Relaxed structures from a DFT study of W(NtBu)2(NMe2)2 adsorbed on dried amorphous SiO2, with strained, exposed Si and 1.4 free OH per nm²

They can include metastable forms and reference structures, such as a clean host or a free molecule. Learned potentials proposed many of the starting structures, and made any amorphous part.

A slab (C12H46N4O116Si58W), relaxed in r2SCAN+rVV10 with the first 68 atoms held:
237
Lattice="16.9037 0 0 -0.0083 17.1644 0 0 0 34" pbc="T T F"
H 10.616 1.342 5
H 2.16 9.924 5
H 2.668 0.668 5.221
H 15.612 7.37 5.189
H 7.798 8.538 5.236
H 11.116 9.251 5.221
H 7.156 15.953 5.189
H 16.245 17.12 5.236
O 8.445 7.943 5.618
O 16.893 16.526 5.618
O 2.127 1.013 5.933
O 10.575 9.595 5.933
O 16.772 5.327 6.092
O 8.316 13.909 6.092
H 2.018 3.974 6.212
H 10.465 12.556 6.212
Si 10.798 1.415 6.449
Si 15.903 6.655 6.436
Si 2.342 9.997 6.449
Si 7.447 15.237 6.436
O 12.301 2.023 6.744
Si 9.534 8.569 6.654
O 3.845 10.605 6.744
Si 1.078 17.151 6.654
H 5.013 0.811 6.884
H 13.46 9.393 6.884
Si 1.007 4.649 7.027
Si 9.455 13.231 7.027
O 9.667 2.399 7.086
O 14.518 6.223 7.147
O 2.218 8.501 7.092
O 1.211 10.981 7.086
O 6.062 14.805 7.147
O 10.665 17.083 7.092
O 10.306 7.273 7.21
O 1.85 15.855 7.21
O 16.693 7.598 7.481
O 8.237 16.18 7.481
O 14.925 2.126 7.704
O 6.469 10.708 7.704
O 0.374 0.865 7.784
O 1.732 5.891 7.81
O 8.822 9.447 7.784
O 10.179 14.474 7.81
O 10.386 4.781 7.875
O 1.93 13.363 7.875
Si 13.327 1.973 8
O 0.263 3.551 7.951
Si 1.32 7.47 7.968
Si 4.871 10.555 8
O 8.71 12.133 7.951
Si 9.767 16.052 7.968
Si 16.445 2.143 8.301
Si 9.608 3.451 8.312
Si 10.825 6.255 8.346
Si 7.989 10.725 8.301
Si 1.152 12.034 8.312
Si 2.369 14.837 8.346
O 13.062 0.506 8.647
O 4.606 9.089 8.647
O 8.096 3.811 8.835
O 16.543 12.393 8.835
O 12.956 3.131 9.101
O 4.5 11.713 9.101
O 10.351 2.717 9.562
O 1.894 11.3 9.562
O 10.039 6.651 9.685
O 1.583 15.233 9.685
Si 5.151 0.883 8.358
Si 13.534 9.498 8.363
O 6.337 1.949 8.538
O 14.723 10.566 8.509
Si 13.979 6.556 8.633
Si 5.538 15.108 8.646
O 12.411 6.181 8.652
O 3.955 14.777 8.656
O 14.08 8.114 9.005
O 5.678 16.668 9.004
O 3.814 1.288 9.213
O 12.198 9.919 9.222
O 9.765 16.453 9.526
Si 7.038 2.893 9.617
O 1.291 7.822 9.55
Si 15.461 11.479 9.589
O 14.981 5.787 9.654
O 6.524 14.327 9.658
O 16.558 1.882 9.869
O 7.981 10.531 9.893
Si 4.778 8.686 10.225
Si 13.231 0.205 10.266
O 5.857 3.743 10.332
O 14.295 12.362 10.294
O 0.312 4.327 10.539
O 6.188 7.963 10.513
O 16.383 10.591 10.601
O 7.973 2.064 10.667
Si 13.263 3.129 10.675
Si 15.693 4.861 10.747
Si 4.782 11.63 10.685
O 12.07 16.359 10.747
O 14.669 16.809 10.715
Si 3.326 1.317 10.771
O 14.828 3.489 10.834
O 3.572 7.752 10.771
Si 11.678 9.964 10.781
O 8.628 12.905 10.814
O 2.084 2.355 10.89
Si 0.526 2.741 10.916
Si 1.059 10.881 10.931
Si 7.132 13.551 10.936
Si 9.563 2.304 10.955
Si 1.984 7.997 10.999
O 10.377 10.914 10.956
Si 10.478 16.589 10.96
O 13.003 1.593 11.085
O 4.696 10.068 11.053
Si 8.797 11.291 11.076
O 6.241 12.197 11.055
Si 10.077 7.33 11.162
O 11.275 8.447 11.246
Si 1.635 15.884 11.178
O 2.844 16.994 11.247
O 10.191 0.93 11.529
O 8.68 8.086 11.457
O 1.707 9.521 11.525
O 0.269 16.689 11.537
O 12.576 4.238 11.65
O 4.543 1.928 11.694
O 12.91 10.608 11.674
O 3.843 12.511 11.658
Si 5.25 3.405 11.801
Si 13.661 12.067 11.758
Si 7.112 7.893 11.853
O 9.735 3.501 12.021
O 1.087 12.092 11.985
O 9.953 15.523 12.027
Si 15.626 16.622 12.02
O 1.414 6.987 12.135
O 15.666 5.524 12.197
O 16.748 2.423 12.329
O 10.285 6.147 12.263
O 12.601 13.145 12.348
O 7.035 14.435 12.262
O 1.811 14.682 12.261
O 4.157 4.461 12.378
O 6.999 6.354 12.382
O 8.146 10.839 12.478
O 15.38 15.11 12.553
O 14.979 12.296 12.716
O 6.56 3.625 12.766
O 6.595 8.998 12.917
Si 9.987 4.742 13.025
Si 1.448 13.281 13.018
O 15.284 0.63 13.156
Si 15.381 2.287 13.235
O 13.764 2.735 13.322
Si 12.921 4.174 13.28
Si 4.3 12.553 13.255
Si 6.977 5.088 13.386
Si 6.789 10.621 13.438
Si 15.383 13.732 13.421
O 5.167 11.139 13.464
Si 9.91 15.285 13.638
Si 1.412 6.702 13.748
O 5.266 13.74 13.724
Si 15.654 5.06 13.753
O 11.387 4.377 13.871
O 8.562 4.915 13.878
O 2.769 12.8 13.89
O 0.05 13.524 13.893
Si 12.526 13.551 13.944
Si 7.021 13.912 13.856
H 10.181 0.314 14.005
Si 4.106 4.93 13.955
O 13.99 5.224 13.988
O 2.826 5.934 14.092
O 8.658 14.385 14.055
O 11.356 14.643 14.091
H 1.857 8.837 14.222
O 7.27 12.283 14.174
O 15.902 3.51 14.254
O 5.648 5.425 14.34
O 0.06 5.9 14.284
O 14.074 13.961 14.409
O 9.752 16.715 14.406
O 1.36 8.095 14.575
H 8.836 9.013 14.67
O 12.072 12.285 14.865
H 2.947 3.373 15.048
O 3.854 3.672 14.952
H 9.18 10.716 15.043
N 7.13 10.154 15.205
H 12.775 11.715 15.183
H 6.717 8.075 15.256
C 8.585 9.85 15.33
H 5.309 9.129 15.46
H 2.693 10.912 15.611
H 4.619 14.564 15.647
C 6.357 8.999 15.713
N 6.722 14.247 15.736
H 5.595 16.038 15.812
W 6.661 12.073 16.145
C 5.492 14.992 16.119
H 7.997 15.908 16.12
H 8.808 9.578 16.361
H 8.752 14.333 16.395
H 3.45 9.55 16.467
C 7.832 14.896 16.494
C 2.94 10.506 16.592
N 4.985 11.808 16.588
H 2.745 13.233 16.616
H 6.469 8.937 16.797
H 2.012 10.319 17.135
H 5.38 14.961 17.204
C 3.811 11.501 17.369
N 7.717 11.948 17.534
H 7.546 14.94 17.546
C 3.028 12.803 17.577
H 10.272 11.169 17.768
H 2.12 12.595 18.146
H 10.158 12.903 18.078
H 3.626 13.528 18.13
C 9.94 11.917 18.49
H 8.445 9.601 18.617
H 4.779 9.982 18.571
C 4.219 10.907 18.718
C 8.439 11.77 18.766
C 8.134 10.374 19.321
H 3.336 10.683 19.32
H 4.848 11.61 19.267
H 10.511 11.79 19.412
H 8.22 13.833 19.405
H 7.066 10.264 19.51
C 7.981 12.834 19.769
H 6.905 12.768 19.932
H 8.674 10.22 20.257
H 8.489 12.687 20.724

A slab (C12H46N4O116Si58W), relaxed in r2SCAN+rVV10 with the first 68 atoms held:
237
Lattice="16.9037 0 0 -0.0083 17.1644 0 0 0 34" pbc="T T F"
H 10.616 1.342 5
H 2.16 9.924 5
H 2.668 0.668 5.221
H 15.612 7.37 5.189
H 7.798 8.538 5.236
H 11.116 9.251 5.221
H 7.156 15.953 5.189
H 16.245 17.12 5.236
O 8.445 7.943 5.618
O 16.893 16.526 5.618
O 2.127 1.013 5.933
O 10.575 9.595 5.933
O 16.772 5.327 6.092
O 8.316 13.909 6.092
H 2.018 3.974 6.212
H 10.465 12.556 6.212
Si 10.798 1.415 6.449
Si 15.903 6.655 6.436
Si 2.342 9.997 6.449
Si 7.447 15.237 6.436
O 12.301 2.023 6.744
Si 9.534 8.569 6.654
O 3.845 10.605 6.744
Si 1.078 17.151 6.654
H 5.013 0.811 6.884
H 13.46 9.393 6.884
Si 1.007 4.649 7.027
Si 9.455 13.231 7.027
O 9.667 2.399 7.086
O 14.518 6.223 7.147
O 2.218 8.501 7.092
O 1.211 10.981 7.086
O 6.062 14.805 7.147
O 10.665 17.083 7.092
O 10.306 7.273 7.21
O 1.85 15.855 7.21
O 16.693 7.598 7.481
O 8.237 16.18 7.481
O 14.925 2.126 7.704
O 6.469 10.708 7.704
O 0.374 0.865 7.784
O 1.732 5.891 7.81
O 8.822 9.447 7.784
O 10.179 14.474 7.81
O 10.386 4.781 7.875
O 1.93 13.363 7.875
Si 13.327 1.973 8
O 0.263 3.551 7.951
Si 1.32 7.47 7.968
Si 4.871 10.555 8
O 8.71 12.133 7.951
Si 9.767 16.052 7.968
Si 16.445 2.143 8.301
Si 9.608 3.451 8.312
Si 10.825 6.255 8.346
Si 7.989 10.725 8.301
Si 1.152 12.034 8.312
Si 2.369 14.837 8.346
O 13.062 0.506 8.647
O 4.606 9.089 8.647
O 8.096 3.811 8.835
O 16.543 12.393 8.835
O 12.956 3.131 9.101
O 4.5 11.713 9.101
O 10.351 2.717 9.562
O 1.894 11.3 9.562
O 10.039 6.651 9.685
O 1.583 15.233 9.685
Si 5.151 0.883 8.358
Si 13.534 9.498 8.363
O 6.338 1.949 8.538
O 14.724 10.566 8.509
Si 13.979 6.555 8.633
Si 5.538 15.107 8.646
O 12.411 6.181 8.652
O 3.955 14.777 8.656
O 14.08 8.114 9.005
O 5.678 16.668 9.004
O 3.814 1.288 9.213
O 12.198 9.919 9.222
O 9.764 16.453 9.526
Si 7.038 2.893 9.617
O 1.291 7.821 9.551
Si 15.461 11.479 9.589
O 14.98 5.786 9.653
O 6.524 14.326 9.657
O 16.557 1.883 9.869
O 7.98 10.531 9.894
Si 4.778 8.685 10.225
Si 13.231 0.204 10.266
O 5.857 3.743 10.332
O 14.294 12.361 10.293
O 0.311 4.327 10.539
O 6.188 7.963 10.513
O 16.383 10.59 10.6
O 7.973 2.064 10.667
Si 13.263 3.128 10.675
Si 15.693 4.86 10.748
Si 4.781 11.629 10.685
O 12.069 16.358 10.747
O 14.669 16.808 10.714
Si 3.325 1.318 10.771
O 14.827 3.489 10.838
O 3.571 7.752 10.771
Si 11.677 9.963 10.782
O 8.628 12.904 10.815
O 2.084 2.355 10.889
Si 0.526 2.741 10.916
Si 1.058 10.881 10.93
Si 7.131 13.55 10.936
Si 9.563 2.304 10.955
Si 1.984 7.998 11
O 10.376 10.912 10.957
Si 10.477 16.589 10.96
O 13.003 1.592 11.085
O 4.695 10.068 11.053
Si 8.796 11.289 11.078
O 6.239 12.197 11.056
Si 10.076 7.33 11.162
O 11.275 8.446 11.247
Si 1.634 15.885 11.178
O 2.844 16.994 11.248
O 10.191 0.93 11.528
O 8.679 8.087 11.457
O 1.708 9.522 11.524
O 0.268 16.689 11.536
O 12.574 4.237 11.649
O 4.543 1.928 11.694
O 12.909 10.608 11.675
O 3.841 12.51 11.656
Si 5.249 3.405 11.801
Si 13.66 12.067 11.757
Si 7.112 7.893 11.853
O 9.734 3.501 12.02
O 1.085 12.093 11.984
O 9.952 15.523 12.027
Si 15.625 16.622 12.019
O 1.414 6.989 12.137
O 15.666 5.527 12.196
O 16.75 2.422 12.329
O 10.284 6.147 12.263
O 12.601 13.145 12.347
O 7.035 14.434 12.261
O 1.81 14.682 12.261
O 4.156 4.462 12.378
O 6.998 6.354 12.383
O 8.145 10.839 12.48
O 15.378 15.11 12.554
O 14.979 12.296 12.715
O 6.559 3.625 12.766
O 6.594 8.998 12.917
Si 9.986 4.742 13.025
Si 1.446 13.281 13.017
O 15.282 0.631 13.155
Si 15.381 2.288 13.233
O 13.762 2.735 13.323
Si 12.919 4.175 13.279
Si 4.297 12.553 13.253
Si 6.976 5.088 13.387
Si 6.785 10.621 13.438
Si 15.381 13.732 13.42
O 5.163 11.14 13.46
Si 9.908 15.284 13.638
Si 1.411 6.702 13.75
O 5.264 13.741 13.721
Si 15.652 5.062 13.752
O 11.386 4.377 13.871
O 8.561 4.915 13.878
O 2.767 12.801 13.889
O 0.049 13.525 13.893
Si 12.525 13.55 13.942
Si 7.019 13.912 13.855
H 10.195 0.309 14.02
Si 4.105 4.93 13.954
O 13.989 5.225 13.987
O 2.825 5.933 14.092
O 8.656 14.384 14.055
O 11.355 14.643 14.089
O 7.265 12.283 14.177
O 15.902 3.513 14.252
O 5.647 5.425 14.34
O 0.058 5.903 14.284
H 1.884 8.826 14.252
O 14.072 13.961 14.408
O 9.749 16.712 14.409
O 1.36 8.092 14.581
H 8.816 9.007 14.699
O 12.07 12.283 14.862
H 2.949 3.369 15.044
O 3.855 3.671 14.951
H 9.161 10.711 15.07
N 7.108 10.155 15.21
H 12.772 11.713 15.18
H 6.685 8.078 15.255
H 5.279 9.138 15.443
C 8.559 9.847 15.352
H 2.645 10.934 15.576
H 4.615 14.586 15.634
C 6.325 9.003 15.708
N 6.714 14.248 15.733
H 5.605 16.05 15.803
W 6.629 12.075 16.142
C 5.49 15.006 16.111
H 8.003 15.897 16.122
H 3.404 9.571 16.431
H 8.769 9.579 16.387
H 8.744 14.315 16.398
C 7.828 14.886 16.495
C 2.893 10.526 16.557
N 4.944 11.821 16.559
H 2.715 13.257 16.573
H 6.424 8.939 16.793
H 1.966 10.339 17.1
H 5.373 14.977 17.195
C 3.765 11.52 17.335
C 2.987 12.826 17.537
H 7.54 14.932 17.545
N 7.655 11.949 17.552
H 10.218 11.222 17.84
H 2.074 12.624 18.1
H 3.586 13.547 18.094
H 10.063 12.951 18.161
H 4.719 9.997 18.542
H 8.407 9.612 18.642
C 9.855 11.957 18.56
C 4.164 10.926 18.686
C 8.352 11.779 18.8
H 4.795 11.625 19.237
C 8.063 10.375 19.342
H 3.277 10.707 19.284
H 8.073 13.835 19.444
H 6.993 10.242 19.505
H 10.408 11.834 19.493
C 7.851 12.828 19.799
H 6.773 12.737 19.939
H 8.584 10.227 20.29
H 8.342 12.688 20.763

A slab (C12H46N4O116Si58W), relaxed in r2SCAN+rVV10 with the first 68 atoms held:
237
Lattice="16.9037 0 0 -0.0083 17.1644 0 0 0 34" pbc="T T F"
H 10.616 1.342 5
H 2.16 9.924 5
H 2.668 0.668 5.221
H 15.612 7.37 5.189
H 7.798 8.538 5.236
H 11.116 9.251 5.221
H 7.156 15.953 5.189
H 16.245 17.12 5.236
O 8.445 7.943 5.618
O 16.893 16.526 5.618
O 2.127 1.013 5.933
O 10.575 9.595 5.933
O 16.772 5.327 6.092
O 8.316 13.909 6.092
H 2.018 3.974 6.212
H 10.465 12.556 6.212
Si 10.798 1.415 6.449
Si 15.903 6.655 6.436
Si 2.342 9.997 6.449
Si 7.447 15.237 6.436
O 12.301 2.023 6.744
Si 9.534 8.569 6.654
O 3.845 10.605 6.744
Si 1.078 17.151 6.654
H 5.013 0.811 6.884
H 13.46 9.393 6.884
Si 1.007 4.649 7.027
Si 9.455 13.231 7.027
O 9.667 2.399 7.086
O 14.518 6.223 7.147
O 2.218 8.501 7.092
O 1.211 10.981 7.086
O 6.062 14.805 7.147
O 10.665 17.083 7.092
O 10.306 7.273 7.21
O 1.85 15.855 7.21
O 16.693 7.598 7.481
O 8.237 16.18 7.481
O 14.925 2.126 7.704
O 6.469 10.708 7.704
O 0.374 0.865 7.784
O 1.732 5.891 7.81
O 8.822 9.447 7.784
O 10.179 14.474 7.81
O 10.386 4.781 7.875
O 1.93 13.363 7.875
Si 13.327 1.973 8
O 0.263 3.551 7.951
Si 1.32 7.47 7.968
Si 4.871 10.555 8
O 8.71 12.133 7.951
Si 9.767 16.052 7.968
Si 16.445 2.143 8.301
Si 9.608 3.451 8.312
Si 10.825 6.255 8.346
Si 7.989 10.725 8.301
Si 1.152 12.034 8.312
Si 2.369 14.837 8.346
O 13.062 0.506 8.647
O 4.606 9.089 8.647
O 8.096 3.811 8.835
O 16.543 12.393 8.835
O 12.956 3.131 9.101
O 4.5 11.713 9.101
O 10.351 2.717 9.562
O 1.894 11.3 9.562
O 10.039 6.651 9.685
O 1.583 15.233 9.685
Si 5.151 0.883 8.358
Si 13.534 9.498 8.363
O 6.337 1.95 8.538
O 14.723 10.567 8.509
Si 13.979 6.556 8.633
Si 5.538 15.108 8.646
O 12.411 6.181 8.652
O 3.955 14.777 8.656
O 14.08 8.114 9.005
O 5.678 16.668 9.004
O 3.814 1.288 9.213
O 12.198 9.919 9.222
O 9.764 16.453 9.526
Si 7.038 2.893 9.617
O 1.291 7.821 9.551
Si 15.461 11.479 9.589
O 14.981 5.788 9.654
O 6.524 14.328 9.658
O 16.558 1.882 9.869
O 7.98 10.531 9.894
Si 4.778 8.686 10.225
Si 13.231 0.205 10.266
O 5.857 3.744 10.333
O 14.295 12.362 10.294
O 0.312 4.327 10.539
O 6.188 7.963 10.513
O 16.383 10.59 10.6
O 7.973 2.064 10.667
Si 13.263 3.129 10.675
Si 15.693 4.861 10.747
Si 4.781 11.63 10.685
O 12.069 16.359 10.747
O 14.669 16.809 10.715
Si 3.325 1.318 10.771
O 14.827 3.489 10.834
O 3.571 7.752 10.771
Si 11.677 9.964 10.782
O 8.628 12.905 10.815
O 2.083 2.355 10.89
Si 0.526 2.741 10.916
Si 1.058 10.88 10.93
Si 7.132 13.55 10.937
Si 9.563 2.304 10.955
Si 1.984 7.997 11
O 10.376 10.913 10.957
Si 10.477 16.589 10.96
O 13.002 1.593 11.085
O 4.696 10.068 11.053
Si 8.796 11.29 11.078
O 6.24 12.197 11.055
Si 10.076 7.33 11.162
O 11.275 8.446 11.247
Si 1.635 15.885 11.178
O 2.844 16.994 11.248
O 10.19 0.93 11.53
O 8.679 8.086 11.457
O 1.707 9.521 11.525
O 0.268 16.689 11.536
O 12.576 4.238 11.65
O 4.543 1.928 11.694
O 12.909 10.608 11.674
O 3.842 12.511 11.657
Si 5.249 3.405 11.801
Si 13.66 12.068 11.758
Si 7.112 7.893 11.853
O 9.735 3.501 12.021
O 1.085 12.092 11.985
O 9.951 15.523 12.026
Si 15.625 16.622 12.02
O 1.413 6.987 12.136
O 15.666 5.523 12.197
O 16.748 2.424 12.329
O 10.284 6.147 12.263
O 12.601 13.146 12.347
O 7.035 14.433 12.263
O 1.81 14.682 12.261
O 4.157 4.461 12.379
O 6.999 6.354 12.382
O 8.145 10.839 12.48
O 15.379 15.11 12.553
O 14.979 12.296 12.716
O 6.56 3.624 12.766
O 6.595 8.997 12.918
Si 9.987 4.742 13.026
Si 1.446 13.281 13.017
O 15.284 0.63 13.156
Si 15.381 2.286 13.235
O 13.764 2.735 13.322
Si 12.92 4.174 13.28
Si 4.299 12.554 13.254
Si 6.977 5.088 13.387
Si 6.786 10.621 13.439
Si 15.382 13.732 13.421
O 5.165 11.14 13.46
Si 9.908 15.285 13.638
Si 1.411 6.701 13.749
O 5.266 13.74 13.724
Si 15.653 5.06 13.753
O 11.387 4.377 13.871
O 8.562 4.915 13.878
O 2.768 12.801 13.889
O 0.049 13.524 13.893
Si 12.525 13.551 13.943
Si 7.021 13.91 13.857
H 10.159 0.318 13.989
Si 4.106 4.931 13.955
O 13.99 5.223 13.989
O 2.825 5.934 14.092
O 8.658 14.382 14.056
O 11.355 14.643 14.091
H 1.854 8.837 14.227
O 7.267 12.28 14.179
O 15.902 3.51 14.255
O 5.648 5.425 14.34
O 0.06 5.899 14.284
O 14.072 13.962 14.408
O 9.751 16.715 14.405
O 1.358 8.093 14.578
H 8.82 9.007 14.696
O 12.071 12.285 14.863
H 2.947 3.374 15.049
O 3.854 3.672 14.952
H 9.163 10.71 15.067
N 7.111 10.153 15.21
H 12.773 11.713 15.178
H 6.692 8.075 15.257
C 8.563 9.846 15.35
H 5.285 9.133 15.446
H 2.664 10.917 15.574
H 4.62 14.584 15.64
C 6.331 9 15.71
N 6.719 14.245 15.737
H 5.611 16.047 15.813
W 6.635 12.072 16.145
C 5.495 15.002 16.117
H 8.01 15.892 16.126
H 3.417 9.562 16.445
H 8.775 9.577 16.384
H 8.749 14.308 16.399
C 7.834 14.881 16.497
C 2.904 10.517 16.559
N 4.95 11.818 16.564
H 2.714 13.246 16.559
H 6.431 8.938 16.795
H 1.972 10.332 17.096
H 5.379 14.97 17.202
C 3.768 11.519 17.337
C 2.984 12.822 17.526
H 7.547 14.925 17.549
N 7.664 11.941 17.553
H 10.212 11.155 17.831
H 2.07 12.62 18.087
H 10.099 12.89 18.139
H 3.578 13.55 18.081
C 9.87 11.904 18.547
H 8.363 9.595 18.649
H 4.723 10.008 18.559
C 4.162 10.934 18.694
C 8.365 11.764 18.797
H 4.786 11.641 19.244
C 8.047 10.37 19.349
H 3.272 10.715 19.288
H 8.142 13.829 19.43
H 6.976 10.264 19.525
H 10.425 11.776 19.478
C 7.894 12.831 19.791
H 6.815 12.768 19.936
H 8.574 10.213 20.292
H 8.386 12.683 20.755

A slab (C12H46N4O116Si58W), relaxed in r2SCAN+rVV10 with the first 68 atoms held:
237
Lattice="16.9037 0 0 -0.0083 17.1644 0 0 0 34" pbc="T T F"
H 10.616 1.342 5
H 2.16 9.924 5
H 2.668 0.668 5.221
H 15.612 7.37 5.189
H 7.798 8.538 5.236
H 11.116 9.251 5.221
H 7.156 15.953 5.189
H 16.245 17.12 5.236
O 8.445 7.943 5.618
O 16.893 16.526 5.618
O 2.127 1.013 5.933
O 10.575 9.595 5.933
O 16.772 5.327 6.092
O 8.316 13.909 6.092
H 2.018 3.974 6.212
H 10.465 12.556 6.212
Si 10.798 1.415 6.449
Si 15.903 6.655 6.436
Si 2.342 9.997 6.449
Si 7.447 15.237 6.436
O 12.301 2.023 6.744
Si 9.534 8.569 6.654
O 3.845 10.605 6.744
Si 1.078 17.151 6.654
H 5.013 0.811 6.884
H 13.46 9.393 6.884
Si 1.007 4.649 7.027
Si 9.455 13.231 7.027
O 9.667 2.399 7.086
O 14.518 6.223 7.147
O 2.218 8.501 7.092
O 1.211 10.981 7.086
O 6.062 14.805 7.147
O 10.665 17.083 7.092
O 10.306 7.273 7.21
O 1.85 15.855 7.21
O 16.693 7.598 7.481
O 8.237 16.18 7.481
O 14.925 2.126 7.704
O 6.469 10.708 7.704
O 0.374 0.865 7.784
O 1.732 5.891 7.81
O 8.822 9.447 7.784
O 10.179 14.474 7.81
O 10.386 4.781 7.875
O 1.93 13.363 7.875
Si 13.327 1.973 8
O 0.263 3.551 7.951
Si 1.32 7.47 7.968
Si 4.871 10.555 8
O 8.71 12.133 7.951
Si 9.767 16.052 7.968
Si 16.445 2.143 8.301
Si 9.608 3.451 8.312
Si 10.825 6.255 8.346
Si 7.989 10.725 8.301
Si 1.152 12.034 8.312
Si 2.369 14.837 8.346
O 13.062 0.506 8.647
O 4.606 9.089 8.647
O 8.096 3.811 8.835
O 16.543 12.393 8.835
O 12.956 3.131 9.101
O 4.5 11.713 9.101
O 10.351 2.717 9.562
O 1.894 11.3 9.562
O 10.039 6.651 9.685
O 1.583 15.233 9.685
Si 5.151 0.883 8.358
Si 13.534 9.5 8.363
O 6.338 1.949 8.539
O 14.727 10.565 8.508
Si 13.98 6.556 8.634
Si 5.538 15.107 8.647
O 12.411 6.181 8.652
O 3.955 14.776 8.656
O 14.078 8.114 9.005
O 5.678 16.668 9.004
O 3.814 1.288 9.212
O 12.199 9.922 9.222
O 1.292 7.826 9.549
O 9.763 16.457 9.524
Si 7.038 2.893 9.617
Si 15.46 11.48 9.59
O 14.982 5.791 9.655
O 6.524 14.329 9.664
O 16.56 1.883 9.869
O 7.979 10.528 9.894
Si 4.779 8.685 10.224
Si 13.232 0.206 10.267
O 5.857 3.744 10.333
O 14.29 12.357 10.294
O 0.313 4.329 10.535
O 6.188 7.958 10.507
O 16.384 10.592 10.601
O 7.974 2.065 10.668
Si 13.265 3.13 10.675
Si 15.695 4.862 10.747
Si 4.783 11.63 10.684
O 12.068 16.361 10.747
O 14.668 16.81 10.719
Si 3.326 1.318 10.77
O 14.829 3.491 10.829
O 3.572 7.754 10.771
Si 11.681 9.964 10.783
O 8.629 12.899 10.817
O 2.084 2.356 10.89
Si 0.527 2.743 10.915
Si 1.058 10.882 10.931
Si 7.135 13.549 10.939
Si 9.563 2.306 10.955
Si 1.984 7.997 10.998
O 10.375 10.909 10.964
Si 10.477 16.592 10.958
O 13.002 1.594 11.085
O 4.699 10.068 11.052
Si 8.794 11.284 11.079
O 6.242 12.196 11.058
Si 10.078 7.33 11.161
O 11.276 8.446 11.245
Si 1.635 15.886 11.178
O 2.846 16.994 11.246
O 10.188 0.931 11.532
O 8.68 8.086 11.456
O 1.703 9.52 11.531
O 0.271 16.695 11.534
O 12.578 4.24 11.649
O 4.544 1.927 11.693
O 12.907 10.611 11.677
O 3.846 12.514 11.656
Si 5.25 3.404 11.802
Si 7.112 7.886 11.846
Si 13.663 12.068 11.765
O 9.736 3.502 12.021
O 1.091 12.091 11.988
O 9.941 15.524 12.017
Si 15.629 16.625 12.022
O 1.413 6.984 12.129
O 15.669 5.522 12.198
O 16.749 2.43 12.329
O 10.285 6.148 12.264
O 12.602 13.152 12.344
O 7.047 14.427 12.271
O 1.811 14.684 12.26
O 4.157 4.46 12.379
O 7.001 6.348 12.376
O 8.146 10.831 12.484
O 15.391 15.114 12.557
O 14.987 12.307 12.708
O 6.561 3.622 12.767
O 6.59 8.991 12.908
Si 9.989 4.743 13.026
Si 1.447 13.284 13.019
O 15.289 0.633 13.158
Si 15.385 2.289 13.238
O 13.767 2.738 13.32
Si 12.924 4.177 13.28
Si 4.3 12.553 13.253
Si 6.978 5.086 13.385
Si 6.777 10.61 13.436
Si 15.386 13.734 13.425
O 5.16 11.137 13.462
Si 9.908 15.286 13.628
Si 1.416 6.703 13.744
O 5.279 13.727 13.729
Si 15.658 5.062 13.756
O 11.39 4.378 13.87
O 8.563 4.915 13.878
O 2.772 12.806 13.889
O 0.054 13.527 13.897
Si 12.538 13.571 13.938
Si 7.035 13.893 13.861
H 10.096 0.324 13.975
Si 4.106 4.928 13.956
O 13.993 5.225 13.989
O 2.82 5.923 14.096
H 1.67 8.892 14.069
O 8.688 14.341 14.052
O 11.37 14.678 14.076
O 7.275 12.261 14.185
O 15.905 3.512 14.258
O 5.649 5.426 14.338
O 0.065 5.902 14.283
O 14.074 13.976 14.404
O 9.711 16.711 14.395
O 1.4 8.107 14.553
H 8.726 8.906 14.713
H 11.242 12.032 14.866
O 12.167 12.287 14.87
O 3.863 3.667 14.953
H 2.957 3.371 15.058
H 9.131 10.594 15.086
H 6.565 8.066 15.239
N 7.066 10.127 15.21
H 5.196 9.177 15.404
C 8.497 9.754 15.366
H 2.685 10.932 15.624
H 4.638 14.582 15.639
C 6.23 9.001 15.689
N 6.737 14.237 15.734
H 5.634 16.044 15.794
W 6.641 12.061 16.149
C 5.516 15.002 16.11
H 8.027 15.885 16.121
H 8.693 9.479 16.402
H 8.767 14.303 16.399
H 3.398 9.582 16.532
C 7.852 14.875 16.495
C 2.906 10.551 16.621
N 4.97 11.826 16.622
H 2.75 13.281 16.58
H 6.306 8.932 16.776
H 1.964 10.398 17.15
H 5.402 14.982 17.195
C 3.778 11.552 17.39
N 7.723 11.921 17.518
H 7.564 14.921 17.545
C 3.011 12.869 17.555
H 10.236 11.001 17.818
H 2.091 12.686 18.113
H 10.203 12.751 18.073
H 3.61 13.598 18.102
C 9.928 11.788 18.508
H 4.703 10.046 18.641
H 8.308 9.556 18.652
C 4.157 10.983 18.758
C 8.418 11.725 18.764
C 8.033 10.358 19.339
H 3.26 10.787 19.349
H 4.788 11.688 19.301
H 10.479 11.661 19.441
H 8.306 13.808 19.369
H 6.96 10.309 19.52
C 8.003 12.829 19.742
H 6.921 12.827 19.883
H 8.557 10.19 20.282
H 8.483 12.668 20.709
